Relaxed structures from a DFT study of amorphous W80C20; melt-quenched

They can include metastable forms, forms that only their symmetry keeps from distorting, and reference structures, such as a clean host or a free molecule. Many lattices were held, and may come from another functional. Learned potentials proposed many of the starting structures, and made any amorphous part.

A cell of the glass (28 C and 112 W atoms), relaxed in PBEsol with its volume free:
140
Lattice="12.4837 0 0 0 12.4837 0 0 0 12.4837" pbc="T T T"
W 5.889 3.469 -0.001
W 0.092 7.684 0.139
C 1.588 3.113 0.2
W 8.417 10.716 0.218
C 1.514 10.81 0.235
C 10.632 11.279 0.218
W 3.263 4.223 0.682
W 0.432 4.887 0.714
W 4.255 8.826 0.651
W 0.133 12.22 0.912
W 7.638 1.058 0.973
C 6.852 6.708 1.045
W 10.355 5.95 1.273
W 4.603 1.354 1.401
W 8.841 3.525 1.432
C 11.019 3.993 1.362
C 10.767 7.963 1.363
W 3.157 11.549 1.355
W 2.653 6.893 1.519
W 8.556 8.108 1.457
W 1.677 1.716 1.847
W 11.316 2.022 1.761
W 1.369 9.501 1.851
W 11.088 9.897 1.912
W 6.025 11.174 1.871
W 5.441 5.379 2.068
W 9.885 12.272 2.057
C 6.244 0.772 2.517
W 6.162 8.23 2.54
C 9.158 1.791 2.638
C 3.402 5.123 2.601
W 0.001 7.136 2.625
W 6.323 2.985 2.831
W 8.002 5.691 2.783
C 3.168 0.631 2.936
W 8.296 10.249 2.965
W 3.604 3.01 3.206
W 4.148 9.612 3.213
W 11.21 4.272 3.475
W 12.415 12.145 3.511
C 10.773 6.23 3.584
W 10.029 8.099 3.641
W 1.586 5.156 3.706
C 6.048 6.545 3.8
W 7.77 0.397 3.862
W 2.262 11.012 3.923
W 4.93 0.293 4.089
W 0.516 2.632 4.145
W 2.347 7.833 4.061
W 10.501 1.372 4.338
W 8.626 3.314 4.262
W 0.037 9.457 4.389
W 4.254 5.408 4.534
W 7.674 7.745 4.773
W 6.377 10.222 4.786
W 2.241 0.929 4.861
W 10.166 11.047 4.89
C 8.643 9.622 4.966
W 12.307 6.786 5.202
W 4.922 7.838 5.173
C 12.458 0.841 5.319
W 6.756 5.218 5.269
W 9.621 5.73 5.297
W 6.211 2.475 5.455
W 2.808 3.463 5.642
C 11.662 10.03 6.133
W 10.188 8.454 6.216
W 2.595 9.304 6.191
W 8.552 1.443 6.267
W 0.459 4.552 6.328
W 10.624 3.378 6.443
W 3.763 11.653 6.375
W 6.499 12.268 6.425
W 2.72 6.23 6.542
W 0.725 11.509 6.45
W 10.941 0.698 6.974
W 4.252 1.591 6.958
W 0.761 1.948 7.003
C 3.927 7.975 7.034
W 8.011 9.695 7.04
W 7.989 3.864 7.209
W 4.91 4.216 7.211
W 0.294 8.491 7.187
C 9.597 5.084 7.323
C 6.609 5.379 7.443
W 8.183 6.776 7.383
W 5.33 9.605 7.453
C 2.31 11.115 7.705
W 11.233 6.209 7.781
W 10.861 10.687 7.881
W 5.39 6.908 8.012
W 2.375 3.585 8.219
W 8.577 11.978 8.154
C 6.915 8.413 8.302
W 6.739 1.859 8.427
W 2.527 0.618 8.72
W 1.142 5.923 8.744
W 2.695 8.099 8.793
W 5.449 12.274 8.903
W 11.968 3.497 9.04
W 9.563 1.978 9.079
W 9.992 8.211 9.064
W 0.929 10.498 9.118
W 3.665 10.536 9.247
W 12.199 0.484 9.349
C 1.117 2.149 9.301
C 8.007 3.376 9.256
W 9.379 4.959 9.455
W 3.762 5.51 9.519
W 4.426 2.755 9.668
W 6.473 4.707 9.703
C 11.453 9.744 9.677
W 7.363 9.873 9.862
W 7.515 7.185 9.999
W 0.125 8.024 9.988
C 11.139 1.968 10.434
W 4.756 8.269 10.414
W 9.856 10.844 10.482
W 7.799 0.034 10.634
W 1.51 4.052 10.74
C 9.484 6.617 10.694
W 11.569 5.847 10.814
C 4.651 4.398 11.075
W 2.051 12.011 11.132
W 5.645 1.082 11.316
W 8.073 2.836 11.28
W 2.2 6.569 11.4
W 2.331 9.265 11.5
W 12.202 10.252 11.636
W 5.065 10.883 11.558
W 0.34 1.737 11.698
W 3.097 1.938 11.677
W 10.664 3.567 11.755
W 9.947 8.286 11.784
W 10.179 0.698 11.852
W 5.219 6.194 12.022
W 6.763 8.461 12.139
C 3.937 0.094 12.154
W 8.095 5.656 12.176
C 6.706 11.961 12.434

A cell of the glass (28 C and 112 W atoms), relaxed in PBEsol with its volume free:
140
Lattice="12.4712 0 0 0 12.4712 0 0 0 12.4712" pbc="T T T"
W 2.98 8.384 0.05
W 7.275 8.644 0.309
W 9.771 7.577 0.414
W 0.127 12.377 0.358
W 1.473 2.639 0.467
W 7.837 5.577 0.456
W 11.334 9.719 0.455
W 5.078 10.003 0.475
C 12.067 3.393 0.676
W 10.335 4.444 0.812
C 1.483 7.205 0.85
W 5.144 6.98 0.909
C 1.967 0.627 1.002
W 2.689 11.055 0.976
W 7.129 11.503 0.996
W 9.91 12.363 1.002
C 0.656 10.526 1.117
W 11.981 6.559 1.235
W 8.676 2.522 1.349
W 3.92 4.215 1.295
W 3.79 1.485 1.413
W 6.406 1.423 1.822
W 11.628 1.803 2.004
C 5.898 8.618 2.024
W 9.071 10.081 2.11
W 6.303 4.096 2.227
W 1.001 8.798 2.219
C 7.788 5.508 2.535
C 4.694 5.787 2.501
W 2.605 6.428 2.488
W 7.787 7.599 2.649
W 3.792 9.176 2.611
C 9.721 1.218 2.684
W 0.091 4.329 2.688
W 10.696 8.364 2.949
W 11.737 11.1 2.888
W 1.397 0.551 3.005
W 4.431 11.894 2.996
C 6.507 12.09 3.001
W 9.837 5.651 3.054
W 2.451 3.252 3.203
W 6.66 10.02 3.436
C 3.236 1.249 3.593
W 5.231 7.42 3.725
W 8.472 12.292 3.654
W 10.207 3.111 3.767
W 0.005 6.868 3.899
C 8.711 8.851 3.973
W 1.985 10.632 3.951
W 7.557 2.49 4.194
C 6.097 3.928 4.323
W 4.295 4.97 4.347
W 10.982 0.651 4.434
W 4.794 2.264 4.443
W 7.256 5.671 4.525
W 0.418 2.567 4.792
W 2.506 7.913 4.842
W 12.279 9.369 4.917
W 1.722 5.25 5.039
W 9.792 10.213 5.046
W 6.055 0.043 5.076
W 4.54 9.929 5.194
W 11.525 4.943 5.323
W 9.726 7.097 5.264
C 9.323 1.834 5.418
W 3.232 12.414 5.4
W 7.248 8.37 5.513
W 8.957 4.196 5.821
C 2.014 3.324 5.853
W 0.375 12.167 5.911
W 5.017 6.948 6.268
W 6.115 4.044 6.463
W 12.397 7.404 6.638
W 1.883 9.811 6.565
W 7.304 10.896 6.593
W 9.817 0.023 6.737
W 7.577 1.531 6.701
W 10.84 2.61 6.78
C 5.658 9.292 6.794
W 4.761 1.646 7.031
W 3.524 4.137 7.013
C 9.413 10.405 7.051
W 1.891 1.754 7.216
W 7.696 6.242 7.292
W 0.678 4.401 7.436
W 2.368 6.716 7.427
C 3.225 0.105 7.501
W 11.562 10.346 7.613
W 9.503 8.389 7.697
W 4.825 11.243 7.697
W 10.429 5.582 7.789
W 3.882 8.847 8.038
C 0.109 2.572 8.145
W 8.362 3.517 8.397
C 6.639 4.755 8.366
C 11.519 8.178 8.376
W 6.667 8.507 8.359
W 12.026 0.635 8.561
W 4.955 6.078 8.636
W 1.709 11.607 8.731
C 10.388 11.929 8.743
C 3.287 2.8 8.809
W 1.041 8.956 8.947
C 9.018 6.587 8.985
W 6.75 0.532 9.081
W 8.716 10.761 9.063
W 9.344 1.278 9.266
W 5.544 3.224 9.288
W 0.174 6.304 9.264
W 3.875 0.831 9.399
W 11.133 3.544 9.384
W 2.637 4.756 9.507
C 5.204 11.757 9.815
W 1.306 2.226 9.944
W 7.367 5.606 10.106
W 2.828 7.378 10.108
C 7.403 2.335 10.154
W 10.943 8.926 10.244
W 8.342 8.094 10.385
C 0.525 12.421 10.424
W 3.694 10.39 10.453
W 5.331 8.144 10.634
W 10.194 6.007 10.714
W 6.64 10.547 10.672
W 10.897 11.771 10.758
W 8.968 3.534 11.11
C 1.848 3.801 11.236
W 4.943 5.399 11.239
W 1.006 10.297 11.234
W 3.748 2.867 11.331
W 2.389 0.353 11.429
W 12.413 4.54 11.401
W 0.366 7.599 11.525
W 8.099 0.721 11.65
W 10.992 1.964 11.718
C 6.653 6.865 11.704
W 9.025 10.3 11.806
W 5.234 0.243 11.858
W 6.38 3.038 12.012
W 2.371 5.603 12.215

A cell of the glass (28 C and 112 W atoms), relaxed in PBEsol with its volume free:
140
Lattice="12.4903 0 0 0 12.4903 0 0 0 12.4903" pbc="T T T"
W 11.454 3.479 0.141
W 6.448 8.29 0.132
W 3.127 1.584 0.253
C 2.572 5.137 0.292
C 2.398 9.706 0.273
W 9.831 5.893 0.443
W 0.574 11.011 0.36
C 4.197 12.371 0.576
W 0.157 5.719 0.698
C 8.133 7.094 0.738
W 5.63 10.876 0.688
C 11.747 1.451 0.946
W 4.298 3.974 1.313
C 7.398 9.789 1.312
W 1.657 3.39 1.424
W 1.021 8.551 1.449
W 5.625 1.269 1.617
W 3.926 8.747 1.708
W 10.596 12.227 1.693
W 9.109 8.617 1.843
W 2.791 11.28 1.785
W 6.921 3.71 2.012
W 2.66 6.289 2
W 0.994 0.685 2.147
W 8.561 1.616 2.136
C 11.298 8.844 2.144
W 5.351 6.342 2.247
W 9.819 4.068 2.375
C 0.635 6.703 2.468
W 8.09 11.379 2.46
W 8.008 6.126 2.674
W 11.726 2.439 2.781
W 11.014 6.625 2.816
W 6.383 8.834 2.89
C 5.108 3.088 3.046
W 0.095 10.54 3.002
C 6.907 0.483 3.075
W 3.478 1.666 3.215
W 5.077 11.636 3.298
W 0.556 4.808 3.362
C 8.237 7.872 3.673
W 3.255 4.44 3.839
C 9.64 5.433 3.927
W 2.655 9.506 3.973
W 0.958 7.544 4.292
W 10.944 8.764 4.261
W 9.83 1.856 4.406
W 6.255 1.966 4.429
W 3.961 7.104 4.428
W 2.222 12.099 4.425
W 5.812 4.691 4.472
W 10.118 11.329 4.486
W 12.127 0.378 4.67
W 1.297 2.413 4.683
W 8.272 4.037 4.843
W 8.372 9.533 4.799
W 7.238 12.068 4.94
W 6.607 7.119 4.98
W 5.457 9.83 5.147
W 11.125 4.457 5.15
W 9.347 6.825 5.431
W 0.381 10.185 5.493
C 3.735 8.793 5.638
W 4.342 0.094 5.781
W 1.614 5.204 5.839
C 10.199 0.372 6.026
W 3.942 2.753 5.961
C 7.107 10.432 6.242
C 0.274 3.605 6.26
W 8.53 1.71 6.604
W 12.022 7.397 6.585
W 4.35 5.364 6.715
W 2.339 7.675 6.736
W 3.047 10.393 6.73
W 11.372 2.121 6.751
C 10.66 5.848 6.846
W 6.463 3.526 6.932
W 10.369 9.4 6.928
W 1.588 0.194 7.009
W 6.246 0.865 7.221
W 4.974 7.935 7.174
W 7.648 8.559 7.178
W 8.67 11.449 7.184
W 9.315 4.333 7.433
W 7.125 5.947 7.365
W 11.507 11.821 7.361
C 3.37 1.316 7.536
W 1.758 2.787 7.496
W 5.868 10.423 7.94
W 12.101 4.761 7.988
W 0.711 9.792 7.977
C 9.493 2.42 8.261
W 9.641 7.074 8.336
W 2.512 4.906 8.688
W 4.611 2.685 8.758
W 0.907 7.311 8.81
W 4.11 12.156 8.754
W 12.48 1.693 9.126
W 3.366 9.521 9.133
W 9.855 0.634 9.197
C 5.919 1.096 9.257
W 7.566 2.6 9.334
W 3.807 6.948 9.324
W 8.51 9.702 9.295
W 5.693 5.046 9.545
W 11.191 8.877 9.471
C 0.669 5.483 9.703
W 7.388 12.201 9.66
W 10.529 3.373 9.759
W 6.447 7.741 9.815
W 0.902 11.601 9.802
W 2.493 1.455 9.881
W 8.585 5.369 9.98
C 11.68 0.321 10.348
W 5.832 10.322 10.604
W 0.806 3.711 10.739
W 11.411 6.222 10.707
C 7.174 4.128 10.791
C 4.113 2.191 10.922
W 1.118 9.154 10.932
C 9.855 9.488 10.968
C 9.054 12.245 11.014
W 3.378 4.055 11.116
W 5.217 0.465 11.21
W 1.88 6.439 11.219
W 8.797 7.732 11.242
C 10.118 4.627 11.329
W 11.005 11.167 11.314
W 3.022 11.36 11.43
W 3.873 8.785 11.528
W 5.825 3.019 11.832
W 0.614 0.995 11.889
W 10.271 1.266 11.878
C 0.301 7.489 12.035
W 4.494 6.354 12.117
W 8.393 10.488 12.115
W 8.62 3.366 12.224
W 7.673 0.74 12.315
W 6.924 5.587 12.391
W 11.144 8.598 12.482
